Relaxed point defects in Hf3GeO8 (I-42m)

Each is one defect in a periodic cell, named by the atoms that it adds and removes. Nearby atoms may have rearranged, and its site needn't be the most stable one. Unless it was free, the lattice is the bulk crystal's, which may come from another functional.

Ge in place of one O atom (Ge6Hf15O39, charge -4), loosely relaxed in r2SCAN:
60
Lattice="7.4758 2.4919 -5.2211 -2.4919 7.4758 -5.2211 7.4758 2.4919 5.2211" pbc="T T T"
O 4.089 8.87 -8.81
Hf 4.848 7.304 -7.868
Hf 7.483 9.906 -7.943
O 6.48 8.22 -7.227
O 1.464 8.494 -6.89
O 8.785 8.725 -6.474
O 6.065 5.972 -6.185
O 3.734 8.829 -6.225
Hf 7.447 7.601 -5.442
Hf 2.413 7.46 -5.303
Ge 9.913 10.091 -5.313
Ge 5.14 5.047 -4.926
Ge 4.654 9.611 -4.871
O -0.927 6.252 -4.514
O 5.694 8.07 -4.506
O 6.071 3.628 -4.299
O 3.84 6.125 -4.281
O 8.794 6.139 -4.257
O 11.127 8.71 -4.117
O 1.588 6.567 -3.659
O 8.335 8.559 -3.732
O 3.509 8.604 -3.631
O 8.482 3.537 -3.529
O 6.259 5.975 -3.508
O 11.301 6.4 -3.451
O 3.653 3.732 -3.39
Hf 9.828 7.596 -2.75
Hf 7.501 10.224 -2.802
Hf 5.09 2.467 -2.618
Hf 2.438 5.09 -2.578
Hf 5.024 7.424 -2.643
Hf 7.587 4.906 -2.411
O 6.054 9.071 -2.025
O 11.054 3.973 -1.665
O 1.035 3.901 -1.628
O 5.975 4.009 -1.585
O 3.973 5.988 -1.603
O 9.066 6.064 -1.639
O 10.887 8.902 -1.614
O 3.822 8.62 -1.089
O 8.558 8.583 -1.099
O 6.418 6.487 -1.019
O 1.43 1.384 -0.854
O 3.541 3.583 -0.81
O 11.61 6.42 -0.809
Ge 8.934 3.183 -0.456
Ge 7.53 7.524 -0.108
Hf 5.027 9.953 -0.081
Ge 2.427 2.523 0.091
Hf 4.909 4.936 0.061
Hf 10.149 5.301 0.156
O 3.523 1.384 0.927
O 8.674 6.642 0.924
O 6.131 3.571 1.07
O 11.438 3.978 1.129
O 6.081 6.06 1.525
O 9.042 4.404 1.907
Hf 4.989 2.596 2.72
Hf 7.38 5.061 2.676
O 6.57 3.511 3.572

Ge in place of one O atom (Ge6Hf15O39, charge +3, atomic moments summing to 0.8 μB), loosely relaxed in r2SCAN:
60
Lattice="7.4758 2.4919 -5.2211 -2.4919 7.4758 -5.2211 7.4758 2.4919 5.2211" pbc="T T T"
O 4.216 9.208 -8.453
Hf 7.647 9.997 -8.01
Hf 4.995 7.326 -7.871
O 1.46 8.388 -6.871
O 6.453 8.578 -6.934
O 6.04 6.155 -6.257
O 8.915 8.943 -6.199
O 3.811 8.808 -6.046
Hf 2.469 7.352 -5.306
Hf 7.522 7.531 -5.269
Ge 5.044 5.056 -5.235
Ge 9.972 10 -5.202
Ge 4.672 9.686 -4.581
O 6.162 4.001 -4.323
O -1.009 6.119 -4.312
O 3.969 6.127 -4.289
O 8.878 6.097 -4.305
O 11.191 9.043 -4.295
O 6.173 8.822 -4.155
O 8.994 11.144 -4.216
O 8.63 3.603 -3.712
O 3.513 3.537 -3.552
O 1.613 6.468 -3.62
O 6.486 6.529 -3.645
O 8.567 8.526 -3.63
O 11.389 6.537 -3.523
O 3.62 8.617 -3.467
Hf 7.469 5.07 -2.803
Hf 4.851 2.445 -2.551
Hf 2.51 4.994 -2.584
Hf 9.866 7.422 -2.56
Hf 7.443 9.931 -2.65
Hf 5.05 7.423 -2.526
O 6.025 3.954 -1.685
O 0.978 4.054 -1.686
O 10.942 8.916 -1.701
Ge 7.671 2.659 -1.569
O 10.853 3.989 -1.605
O 8.954 5.818 -1.636
O 4.001 5.951 -1.632
O 5.966 9.004 -1.646
O 1.435 1.464 -1.023
O 6.383 6.406 -1.014
O 8.565 8.442 -0.982
O 3.609 3.506 -0.931
O 11.435 6.395 -0.9
O 3.55 8.651 -0.856
Hf 0.045 0.059 -0.022
Ge 2.498 2.453 0.038
Hf 4.961 4.999 0.018
Ge 7.451 7.42 0.013
Hf 10.06 5.074 0.068
O 8.606 6.401 0.935
O 3.651 1.392 0.952
O 6.234 3.647 1.111
O 8.948 3.942 1.525
O 6.09 6.03 1.557
Hf 7.526 4.995 2.59
Hf 4.928 2.613 2.747
O 6.516 3.541 3.581

Ge in place of one O atom (Ge6Hf15O39, charge +1, atomic moments summing to 0.7 μB), loosely relaxed in r2SCAN:
60
Lattice="7.4758 2.4919 -5.2211 -2.4919 7.4758 -5.2211 7.4758 2.4919 5.2211" pbc="T T T"
O 3.983 8.981 -8.81
Hf 4.883 7.437 -7.902
Hf 7.578 9.985 -7.881
O 1.41 8.496 -6.894
O 6.338 8.593 -6.807
O 3.769 8.69 -6.265
O 6.078 6.083 -6.179
O 8.838 8.923 -6.171
Ge 5.213 9.377 -5.528
Hf 2.434 7.417 -5.255
Ge 9.946 9.996 -5.25
Hf 7.486 2.514 -5.173
Ge 5.036 5.02 -5.171
Hf 7.568 7.408 -5.181
O 8.854 6.03 -4.286
O -1.013 6.149 -4.25
O 3.892 6.077 -4.31
O 11.063 8.932 -4.313
O 8.883 11.08 -4.293
O 6.103 3.921 -4.249
O 6.135 8.658 -4.202
O 6.43 6.422 -3.588
O 1.564 6.513 -3.554
O 3.505 8.499 -3.615
O 8.5 8.476 -3.586
O 3.558 3.513 -3.54
O 8.432 3.47 -3.346
Hf 9.966 7.458 -2.651
Hf 4.986 2.469 -2.591
Hf 2.508 4.975 -2.629
Hf 7.443 5.067 -2.609
Hf 4.967 7.503 -2.594
Hf 7.462 9.933 -2.622
O 10.931 4.043 -1.69
O 0.952 4.06 -1.691
O 3.987 5.974 -1.678
O 9.016 6.008 -1.703
O 10.927 8.919 -1.704
O 5.927 9.057 -1.674
O 5.963 3.974 -1.641
O 6.332 6.534 -0.973
O 11.471 6.461 -0.977
O 3.559 8.559 -0.974
O 8.486 8.61 -0.976
O 1.337 1.48 -0.881
O 3.545 3.591 -0.949
Ge 2.515 2.493 0.005
Ge 7.791 4.088 -0.015
Hf 4.962 5.015 0.014
Hf 10.184 5.168 -0.025
Ge 7.474 7.503 0.018
O 3.519 1.345 0.929
O 8.719 6.558 0.897
O 6.252 3.689 1.169
O 3.914 3.964 1.607
O 6.036 6.093 1.639
O 8.876 4.008 1.671
Hf 5.053 2.523 2.573
Hf 7.372 4.99 2.755
O 6.466 3.481 3.668

Ge in place of one O atom (Ge6Hf15O39, charge +5, atomic moments summing to 0.7 μB), loosely relaxed in r2SCAN:
60
Lattice="7.4758 2.4919 -5.2211 -2.4919 7.4758 -5.2211 7.4758 2.4919 5.2211" pbc="T T T"
O 4.097 9.118 -8.344
Hf 4.989 7.216 -7.9
Hf 7.717 10.01 -7.926
O 6.447 8.542 -7.123
Ge 5.06 9.965 -6.908
O 1.532 8.414 -6.83
O 8.929 8.956 -6.312
O 6.014 6.145 -6.236
O 4.124 8.805 -5.751
Hf 2.49 7.436 -5.264
Hf 7.495 7.562 -5.325
Hf 7.385 2.542 -5.156
Ge 4.985 5.06 -5.223
Ge 9.938 9.88 -5.108
O 6.562 9.354 -4.69
O -1.195 6.09 -4.538
O 8.801 6.01 -4.252
O 11.237 8.949 -4.269
O 6.109 4.065 -4.219
O 3.969 6.138 -4.2
Ge 4.868 9.5 -4.16
O 8.994 11.127 -4.187
O 8.738 8.551 -3.773
O 1.516 6.426 -3.738
O 3.489 3.588 -3.597
O 6.444 6.809 -3.635
O 11.423 6.483 -3.521
O 3.462 8.481 -3.425
O 8.396 3.444 -3.248
Hf 7.364 5.251 -2.769
Hf 7.587 9.922 -2.75
Hf 4.757 2.517 -2.551
Hf 2.391 4.976 -2.646
Hf 9.893 7.403 -2.538
Hf 4.837 7.254 -2.418
O 5.691 9.169 -2.35
O 6.146 3.85 -1.609
O 0.987 3.984 -1.639
O 3.953 5.721 -1.562
O 8.907 5.838 -1.614
O 10.912 8.93 -1.637
O 10.85 4.015 -1.534
O 6.328 6.392 -1.059
O 8.415 8.498 -1.149
O 3.63 3.395 -0.899
O 11.346 6.439 -0.895
O 1.336 1.33 -0.814
O 3.616 8.487 -0.798
Ge 7.432 7.445 -0.063
Ge 2.452 2.438 0.049
Hf 5.007 4.871 0.07
Hf 9.986 5.081 0.103
O 8.569 6.463 0.901
O 3.516 1.365 1.027
O 6.45 3.531 1.173
O 6.108 5.912 1.568
O 9.083 4.12 1.75
Hf 7.487 4.902 2.693
Hf 4.876 2.581 2.79
O 6.373 3.528 3.725

Ge in place of one O atom (Ge6Hf15O39, charge -1, atomic moments summing to 0.7 μB), loosely relaxed in r2SCAN:
60
Lattice="7.4758 2.4919 -5.2211 -2.4919 7.4758 -5.2211 7.4758 2.4919 5.2211" pbc="T T T"
O 4.093 9.028 -8.732
Hf 7.479 9.974 -7.977
Hf 4.968 7.451 -7.812
O 6.545 8.373 -6.952
O 1.461 8.422 -6.929
O 6.072 6.052 -6.179
O 3.738 8.729 -6.167
O 8.917 8.864 -6.164
Hf 2.428 7.379 -5.279
Ge 9.961 9.99 -5.251
Ge 5.041 5.005 -5.166
Hf 7.465 7.496 -5.242
Ge 4.632 9.643 -4.879
O 6.115 3.881 -4.278
O -1.006 6.129 -4.312
O 3.931 6.097 -4.298
O 8.869 6.12 -4.321
O 11.061 8.943 -4.29
O 8.984 11.145 -4.295
O 6.029 8.671 -4.155
O 8.615 3.615 -3.797
O 6.456 6.407 -3.58
O 1.597 6.485 -3.558
O 8.45 8.547 -3.623
O 3.584 8.58 -3.595
O 3.557 3.54 -3.482
O 11.374 6.526 -3.541
Hf 7.522 4.939 -2.712
Hf 9.881 7.519 -2.671
Hf 5.015 2.464 -2.566
Hf 2.49 4.982 -2.565
Hf 5.044 7.44 -2.579
Hf 7.418 10 -2.622
O 0.989 3.988 -1.667
O 5.914 4.044 -1.675
O 10.988 3.997 -1.736
O 3.985 5.969 -1.657
O 9.007 6.012 -1.71
O 10.949 8.902 -1.681
O 5.967 8.993 -1.65
O 1.415 1.419 -0.989
O 8.532 8.526 -0.973
O 3.592 8.555 -0.953
O 3.558 3.546 -0.892
O 11.515 6.378 -0.93
O 6.346 6.452 -0.947
Ge 8.475 3.416 -0.85
Ge 2.458 2.456 0.032
Hf 4.953 4.982 0.006
Hf 10.108 5.123 0.047
Ge 7.471 7.449 0.002
Hf 5.005 9.969 -0.027
O 3.63 1.391 0.888
O 8.616 6.451 0.938
O 6.169 3.577 1.068
O 6.011 6.028 1.624
O 9.031 4.086 1.76
Hf 4.959 2.596 2.645
Hf 7.477 4.999 2.622
O 6.536 3.482 3.573

Ge in place of one O atom (Ge6Hf15O39, charge -3, atomic moments summing to 0.8 μB), loosely relaxed in r2SCAN:
60
Lattice="7.4758 2.4919 -5.2211 -2.4919 7.4758 -5.2211 7.4758 2.4919 5.2211" pbc="T T T"
O 4.055 8.872 -8.811
Hf 4.886 7.334 -7.873
Hf 7.555 9.948 -7.935
O 6.415 8.375 -7.122
O 1.436 8.481 -6.919
O 8.767 8.753 -6.485
O 6.073 6.021 -6.2
O 3.682 8.861 -6.216
Hf 7.45 7.607 -5.42
Hf 2.389 7.448 -5.327
Ge 9.963 10.077 -5.273
Ge 5.147 5.091 -4.952
Ge 4.601 9.595 -4.863
O -0.945 6.227 -4.481
O 5.672 8.087 -4.483
O 6.064 3.677 -4.292
O 3.83 6.129 -4.281
O 8.788 6.103 -4.266
O 11.182 8.678 -4.104
O 1.563 6.539 -3.685
O 8.375 8.499 -3.709
O 3.477 8.607 -3.624
O 8.45 3.48 -3.45
O 6.264 6.029 -3.531
O 11.299 6.339 -3.492
O 3.62 3.719 -3.415
Hf 7.517 10.14 -2.816
Hf 9.887 7.556 -2.725
Hf 5.059 2.477 -2.617
Hf 2.444 5.105 -2.589
Hf 5.013 7.443 -2.625
Hf 7.555 4.944 -2.475
O 6.05 9.072 -1.986
O 1.04 3.924 -1.656
O 11.059 4.002 -1.667
O 6.006 4.004 -1.596
O 3.975 5.986 -1.6
O 9.062 6.024 -1.649
O 10.896 8.943 -1.639
O 3.808 8.638 -1.077
O 8.562 8.551 -1.093
O 6.418 6.472 -1.014
O 1.391 1.432 -0.866
O 3.586 3.557 -0.838
O 11.586 6.487 -0.844
Ge 8.965 3.117 -0.34
Ge 7.523 7.509 -0.083
Hf 5.031 9.967 -0.053
Ge 2.446 2.53 0.071
Hf 4.941 4.939 0.054
Hf 10.187 5.321 0.116
O 3.466 1.32 0.9
O 8.692 6.607 0.908
O 6.168 3.59 1.092
O 11.436 3.982 1.088
O 6.133 6.086 1.548
O 8.982 4.272 1.774
Hf 5.019 2.607 2.737
Hf 7.417 5.039 2.679
O 6.556 3.533 3.608
